Relaxed surfaces of RhCo2 (Pnma)

Miller indices refer to the conventional cell with roughly a = 6.1 Å, b = 2.7 Å, c = 8.5 Å. A slab's termination, or an adsorbate's site, needn't be the most stable one. Unless it was free, the lattice is the bulk crystal's, which may come from another functional.

A (210) slab (48 Co and 24 Rh atoms, net moment 101.3 μB), relaxed in PBEsol:
72
Lattice="8.1044 0 0 0 8.6305 0 0 0 24.7481" pbc="T T F"
Co 0.824 0.93 7.288
Co 4.877 3.385 7.288
Rh 7.115 5.01 7.289
Rh 3.063 7.935 7.289
Co 3.073 1.834 7.389
Co 7.126 2.481 7.389
Rh 5.398 0.675 7.483
Rh 1.346 3.64 7.483
Co 1.181 6.197 7.463
Co 5.233 6.749 7.463
Co 3.364 5.236 7.639
Co 7.417 7.71 7.639
Co 7.314 0.909 9.181
Co 3.262 3.406 9.181
Rh 5.389 4.988 9.229
Rh 1.337 7.958 9.229
Co 1.453 1.857 9.326
Co 5.506 2.458 9.326
Co 7.632 6.172 9.438
Co 3.58 6.774 9.438
Rh 3.707 0.671 9.479
Rh 7.759 3.644 9.479
Co 1.742 5.236 9.578
Co 5.794 7.71 9.578
Co 5.662 0.909 11.173
Co 1.61 3.406 11.173
Co 7.886 1.873 11.321
Co 3.833 2.442 11.321
Rh 3.726 4.973 11.254
Rh 7.778 7.972 11.254
Co 5.962 6.181 11.422
Co 1.91 6.765 11.422
Rh 2.019 0.667 11.501
Rh 6.071 3.649 11.501
Co 0.075 5.225 11.585
Co 4.127 7.721 11.585
Co 3.977 0.91 13.164
Co 8.029 3.406 13.164
Rh 2.034 4.982 13.247
Rh 6.086 7.964 13.247
Co 6.195 1.866 13.326
Co 2.143 2.449 13.326
Co 4.271 6.188 13.427
Co 0.219 6.758 13.427
Rh 0.326 0.658 13.494
Rh 4.378 3.657 13.494
Co 6.495 5.225 13.575
Co 2.442 7.721 13.575
Co 2.31 0.921 15.17
Co 6.362 3.395 15.17
Co 4.524 1.857 15.31
Co 0.472 2.459 15.31
Rh 0.346 4.986 15.269
Rh 4.398 7.959 15.269
Co 2.599 6.172 15.422
Co 6.651 6.773 15.422
Rh 6.767 0.673 15.519
Rh 2.715 3.642 15.519
Co 4.842 5.225 15.567
Co 0.79 7.721 15.567
Co 0.688 0.921 17.109
Co 4.74 3.394 17.109
Co 2.871 1.881 17.285
Co 6.923 2.434 17.285
Rh 6.759 4.99 17.265
Rh 2.707 7.955 17.265
Co 0.979 6.149 17.359
Co 5.031 6.796 17.359
Rh 5.042 0.695 17.459
Rh 0.989 3.62 17.459
Co 3.228 5.245 17.46
Co 7.28 7.701 17.46

A (101) slab (24 Co and 12 Rh atoms, net moment 50.4 μB), relaxed in PBEsol:
36
Lattice="2.6131 0 0 0 10.6232 0 0 0 28.6376" pbc="T T F"
Rh 0.653 2.926 7.315
Co 1.96 5.088 7.527
Rh 0.653 7.188 7.959
Co 0.653 0.657 8.404
Co 1.96 9.287 8.388
Co 0.653 4.339 9.307
Co 1.96 2.357 9.473
Co 1.96 6.285 9.917
Co 0.653 8.349 10.185
Rh 1.96 10.591 10.547
Co 0.653 1.982 11.432
Rh 1.96 4.17 11.484
Rh 0.653 6.422 12.165
Co 1.96 8.61 12.205
Rh 0.653 0.027 12.95
Co 1.96 2.299 13.436
Co 0.653 4.316 13.64
Co 0.653 8.099 14.151
Co 1.96 6.136 14.487
Co 1.96 9.919 14.998
Co 0.653 1.313 15.202
Rh 1.96 3.585 15.688
Co 0.653 5.624 16.433
Rh 1.96 7.812 16.473
Co 1.96 1.63 17.205
Rh 0.653 10.065 17.153
Rh 0.653 3.644 18.091
Co 1.96 5.886 18.453
Co 0.653 7.949 18.72
Co 0.653 1.255 19.165
Co 1.96 9.896 19.331
Co 1.96 2.955 20.233
Co 0.653 4.947 20.249
Rh 1.96 7.047 20.678
Co 0.653 9.147 21.11
Rh 1.96 0.685 21.322

A (013) slab (48 Co and 24 Rh atoms, net moment 102.1 μB), relaxed in PBEsol:
72
Lattice="6.1941 0 0 0 11.6593 0 0 0 24.4072" pbc="T T F"
Co 4.036 1.151 7.236
Co 5.255 6.98 7.236
Co 2.619 3.168 7.328
Co 0.478 8.998 7.328
Rh 5.165 3.494 7.402
Rh 0.971 5.381 7.378
Rh 4.126 9.323 7.402
Rh 2.126 11.21 7.378
Co 0.764 1.644 7.576
Co 3.488 5.393 7.558
Co 2.333 7.474 7.576
Co 5.803 11.223 7.558
Co 2.624 1.461 9.139
Co 5.318 5.298 9.106
Co 0.473 7.291 9.139
Co 3.973 11.127 9.106
Rh 0.966 3.567 9.232
Rh 2.131 9.397 9.232
Rh 5.199 1.712 9.341
Rh 4.092 7.541 9.341
Co 3.522 3.695 9.429
Co 5.769 9.525 9.429
Co 2.268 5.754 9.521
Co 0.829 11.584 9.521
Co 5.34 3.578 11.045
Co 3.951 9.408 11.045
Co 0.445 5.589 11.1
Co 2.652 11.418 11.1
Rh 0.97 1.816 11.197
Rh 2.127 7.646 11.197
Rh 4.077 5.779 11.284
Rh 5.215 11.608 11.284
Co 3.534 1.983 11.362
Co 2.241 4.003 11.434
Co 5.757 7.813 11.362
Co 0.856 9.833 11.434
Co 5.338 1.827 12.973
Co 0.437 3.846 13.046
Co 3.953 7.656 12.973
Co 2.66 9.676 13.046
Rh 0.979 0.051 13.123
Rh 2.118 5.881 13.123
Rh 4.067 4.014 13.21
Rh 5.224 9.843 13.21
Co 3.542 0.241 13.307
Co 5.749 6.071 13.307
Co 2.243 2.252 13.362
Co 0.854 8.081 13.362
Co 5.365 0.075 14.886
Co 3.926 5.905 14.886
Co 0.425 2.134 14.979
Co 2.672 7.964 14.979
Rh 2.102 4.118 15.066
Rh 0.995 9.948 15.066
Rh 4.063 2.262 15.176
Rh 5.228 8.092 15.176
Co 2.221 0.532 15.302
Co 5.721 4.369 15.269
Co 0.876 6.362 15.302
Co 3.57 10.198 15.269
Co 0.391 0.436 16.85
Co 3.861 4.185 16.831
Co 2.706 6.266 16.85
Co 5.43 10.015 16.831
Rh 4.068 0.449 17.029
Rh 2.068 2.336 17.005
Rh 5.223 6.279 17.029
Rh 1.029 8.166 17.005
Co 5.716 2.662 17.08
Co 3.575 8.491 17.08
Co 0.939 4.679 17.171
Co 2.158 10.509 17.171

A (111) slab (40 Co and 20 Rh atoms, net moment 85.9 μB), relaxed in PBEsol:
60
Lattice="6.7228 0 0 1.0157 8.96 0 0 0 25.6014" pbc="T T F"
Co 4.751 8.713 7.431
Co 2.635 7.522 7.608
Rh 5.571 4.262 7.824
Co 0.792 5.88 7.816
Co 3.393 2.831 8.008
Rh 1.67 1.043 8.135
Rh 7.148 8.533 8.171
Co 5.296 6.676 8.374
Rh 3.192 5.282 8.478
Co 1.176 3.621 8.626
Co 6.1 2.022 8.826
Co 4.033 0.994 9.29
Co 3.703 8.001 9.578
Co 1.554 6.92 9.739
Co 6.558 5.224 9.96
Rh 4.527 3.561 10.093
Co 2.33 2.295 10.26
Rh 0.636 0.414 10.436
Rh 6.089 7.928 10.497
Co 4.377 6.018 10.68
Rh 2.2 4.729 10.849
Co 6.874 3.044 10.93
Co 5.196 1.389 11.308
Co 3.001 0.375 11.536
Co 2.694 7.329 11.813
Co 7.238 6.262 12.017
Co 5.548 4.579 12.274
Rh 3.499 2.927 12.429
Co 1.286 1.647 12.579
Rh 5.056 7.301 12.819
Rh 7.374 8.678 12.783
Co 3.406 5.372 13.023
Rh 1.192 4.092 13.173
Co 5.866 2.44 13.327
Co 4.176 0.758 13.585
Co 3.013 8.651 13.788
Co 1.69 6.645 14.065
Co 6.218 5.63 14.294
Co 4.54 3.976 14.671
Rh 2.492 2.291 14.752
Co 0.314 1.001 14.921
Rh 6.341 8.051 15.105
Rh 4.056 6.606 15.166
Co 2.361 4.724 15.341
Rh 6.887 3.458 15.508
Co 4.856 1.795 15.641
Co 3.137 0.099 15.863
Co 2.004 7.979 16.024
Co 7.381 6.025 16.312
Co 5.314 4.997 16.775
Co 3.515 3.398 16.975
Rh 1.5 1.737 17.124
Co 6.118 0.343 17.228
Rh 5.282 7.447 17.43
Rh 3.021 5.976 17.467
Co 1.299 4.189 17.593
Co 3.899 1.139 17.785
Rh 5.843 2.757 17.777
Co 3.072 8.457 17.994
Co 0.956 7.267 18.17

A (011) slab (40 Co and 20 Rh atoms, net moment 85.7 μB), relaxed in PBEsol:
60
Lattice="6.1941 0 0 0 9.0174 0 0 0 26.6743" pbc="T T F"
Co 2.225 3.29 7.392
Co 0.872 7.798 7.392
Rh 1.004 1.223 7.917
Rh 2.093 5.732 7.917
Co 3.564 1.408 8.131
Co 5.727 5.917 8.131
Co 0.419 3.802 8.715
Rh 4.11 4.05 8.705
Co 2.678 8.31 8.715
Rh 5.181 8.559 8.705
Co 5.374 1.948 9.523
Co 3.917 6.456 9.523
Co 2.252 2.532 9.71
Co 0.845 7.041 9.71
Rh 0.987 0.433 10.386
Rh 2.11 4.942 10.386
Co 3.549 0.676 10.511
Co 5.742 5.184 10.511
Co 0.443 3.062 11.22
Co 2.654 7.57 11.22
Rh 4.083 3.298 11.259
Rh 5.208 7.807 11.259
Co 5.351 1.208 12.006
Co 3.94 5.717 12.006
Co 2.247 1.772 12.182
Co 0.85 6.281 12.182
Rh 2.123 4.196 12.905
Rh 0.974 8.704 12.905
Co 5.745 4.435 12.981
Co 3.546 8.944 12.981
Co 0.449 2.311 13.693
Co 2.648 6.819 13.693
Rh 4.071 2.55 13.769
Rh 5.22 7.059 13.769
Co 5.344 0.465 14.492
Co 3.947 4.973 14.492
Co 2.254 1.029 14.668
Co 0.843 5.537 14.668
Rh 2.111 3.448 15.415
Rh 0.986 7.956 15.415
Co 5.751 3.684 15.454
Co 3.541 8.193 15.454
Co 0.452 1.561 16.163
Co 2.645 6.07 16.163
Rh 4.084 1.804 16.288
Rh 5.207 6.312 16.288
Co 3.942 4.213 16.965
Co 5.349 8.722 16.965
Co 2.277 0.289 17.151
Co 0.82 4.798 17.151
Rh 2.084 2.696 17.969
Co 5.775 2.944 17.96
Rh 1.013 7.204 17.969
Co 3.516 7.453 17.96
Co 0.467 0.829 18.543
Co 2.63 5.338 18.543
Rh 4.101 1.014 18.757
Rh 5.19 5.523 18.757
Co 3.969 3.456 19.282
Co 5.322 7.965 19.282

A (012) slab (40 Co and 20 Rh atoms, net moment 85.7 μB), relaxed in PBEsol:
60
Lattice="6.1941 0 0 0 10.0895 0 0 0 25.2112" pbc="T T F"
Rh 2.084 7.282 7.429
Co 0.889 9.455 7.397
Co 5.753 7.435 7.631
Co 0.474 5.212 7.791
Rh 4.122 5.514 7.817
Co 5.256 3.2 8.07
Co 2.316 3.735 8.304
Rh 0.966 1.639 8.444
Co 3.505 1.686 8.675
Co 2.676 9.572 8.806
Rh 5.175 9.864 8.823
Co 3.939 7.618 9.125
Co 0.844 8.132 9.452
Rh 2.12 5.924 9.605
Co 5.758 6.13 9.746
Co 0.459 3.875 9.882
Rh 4.088 4.125 10.039
Co 5.327 1.89 10.214
Co 2.267 2.424 10.525
Rh 0.973 0.24 10.666
Co 3.532 0.406 10.876
Co 2.65 8.272 11.039
Rh 5.205 8.519 11.129
Co 3.953 6.289 11.349
Co 0.845 6.792 11.661
Rh 2.123 4.584 11.842
Co 5.753 4.797 11.964
Co 0.448 2.568 12.114
Rh 4.073 2.776 12.28
Co 5.341 0.585 12.452
Co 2.244 1.076 12.759
Rh 0.976 8.975 12.931
Co 3.545 9.183 13.097
Co 2.656 6.953 13.247
Rh 5.22 7.167 13.369
Co 3.942 4.958 13.55
Co 0.855 5.461 13.862
Rh 2.108 3.232 14.083
Co 5.747 3.479 14.173
Co 0.435 1.254 14.335
Rh 4.07 1.421 14.545
Co 5.364 9.326 14.686
Co 2.23 9.861 14.998
Rh 0.991 7.626 15.172
Co 3.556 7.875 15.329
Co 2.661 5.621 15.465
Rh 5.217 5.826 15.606
Co 3.941 3.618 15.759
Co 0.842 4.133 16.086
Rh 2.078 1.887 16.388
Co 5.773 2.178 16.406
Co 0.408 10.064 16.537
Rh 4.063 0.022 16.767
Co 5.413 8.015 16.907
Co 2.159 8.551 17.142
Rh 1.025 6.236 17.394
Co 3.571 6.538 17.421
Co 2.656 4.316 17.58
Co 3.986 2.295 17.814
Rh 5.181 4.469 17.783

A (110) slab (40 Co and 20 Rh atoms, net moment 86 μB), relaxed in PBEsol:
60
Lattice="6.7228 0 0 0 8.6305 0 0 0 26.7256" pbc="T T F"
Co 3.768 7.815 7.43
Rh 1.709 0.587 7.769
Co 1.591 6.763 7.889
Rh 6.133 7.936 8.167
Co 6.254 1.892 8.325
Co 6.476 5.234 8.492
Co 4.072 1.027 8.766
Rh 4.524 3.617 8.917
Co 4.307 6.135 8.859
Rh 2.197 4.89 9.32
Co 2.236 2.438 9.353
Co 2.721 7.792 9.639
Co 0.134 3.425 9.971
Rh 0.656 0.651 10.142
Co 0.553 6.756 10.101
Rh 5.065 7.949 10.553
Co 5.209 1.86 10.659
Co 5.511 5.238 10.785
Co 3.015 0.971 11.139
Co 3.332 6.158 11.244
Rh 3.491 3.608 11.32
Rh 1.187 4.96 11.768
Co 1.29 2.446 11.856
Co 1.689 7.745 12.005
Co 5.851 3.414 12.346
Co 6.245 6.763 12.486
Rh 6.356 0.652 12.556
Rh 4.046 7.953 12.969
Co 4.176 1.86 13.052
Co 4.51 5.237 13.162
Co 2.019 0.921 13.563
Co 2.353 6.175 13.674
Rh 2.484 3.638 13.756
Co 0.284 2.447 14.24
Rh 0.173 4.967 14.17
Co 0.678 7.729 14.379
Co 4.84 3.43 14.72
Co 5.239 6.761 14.87
Rh 5.342 0.645 14.958
Rh 3.038 7.923 15.406
Co 3.198 1.843 15.482
Co 3.514 5.287 15.586
Co 1.018 0.923 15.94
Co 1.32 6.175 16.067
Rh 1.464 3.634 16.173
Co 5.976 2.44 16.625
Rh 5.873 4.966 16.583
Co 6.396 7.74 16.754
Co 3.808 3.477 17.086
Rh 4.332 0.575 17.406
Co 4.294 6.754 17.373
Rh 2.005 7.932 17.808
Co 2.223 1.82 17.867
Co 2.457 5.343 17.959
Co 0.053 0.919 18.234
Co 0.275 6.207 18.4
Rh 0.396 3.621 18.558
Co 4.939 2.448 18.836
Rh 4.82 4.902 18.957
Co 2.761 3.5 19.295

A (201) slab (32 Co and 16 Rh atoms, net moment 67.7 μB), relaxed in PBEsol with the first 19 atoms held:
48
Lattice="2.6131 0 0 0 18.3387 0 0 0 25.6182" pbc="T T F"
Rh 1.96 8.422 10.709
Rh 0.653 3.974 11.091
Co 1.96 18.001 11.126
Co 1.96 6.084 11.688
Co 0.653 1.547 11.822
Co 1.96 14.699 11.887
Co 0.653 10.163 12.021
Rh 1.96 12.272 12.618
Co 0.653 16.584 12.584
Rh 0.653 7.825 13
Co 1.96 3.051 13.2
Co 0.653 5.072 13.424
Rh 1.96 0.299 13.624
Co 1.96 9.878 14.041
Rh 0.653 14.19 14.006
Co 1.96 16.299 14.603
Co 0.653 11.763 14.737
Co 1.96 6.576 14.802
Co 0.653 2.039 14.936
Rh 0.653 5.743 7.288
Co 1.96 1.002 7.435
Co 0.653 2.987 7.634
Rh 1.96 16.566 7.876
Co 1.96 7.714 8.228
Rh 0.653 12.08 8.281
Co 1.96 14.17 8.679
Co 0.653 9.647 8.86
Co 1.96 4.464 8.97
Co 0.653 18.271 9.09
Rh 1.96 2.049 9.704
Co 0.653 6.378 9.699
Rh 0.653 15.914 10.074
Co 1.96 11.156 10.276
Co 0.653 13.212 10.485
Co 0.653 8.471 15.508
Rh 1.96 4.151 15.558
Rh 0.653 18.04 15.916
Co 1.96 13.294 16.093
Co 0.653 15.328 16.351
Rh 1.96 10.511 16.563
Rh 0.653 6.117 16.91
Co 1.96 1.835 16.958
Co 1.96 8.189 17.446
Co 0.653 3.671 17.644
Co 0.653 12.279 17.783
Co 1.96 16.821 17.773
Co 0.653 0.397 18.285
Rh 1.96 14.362 18.326
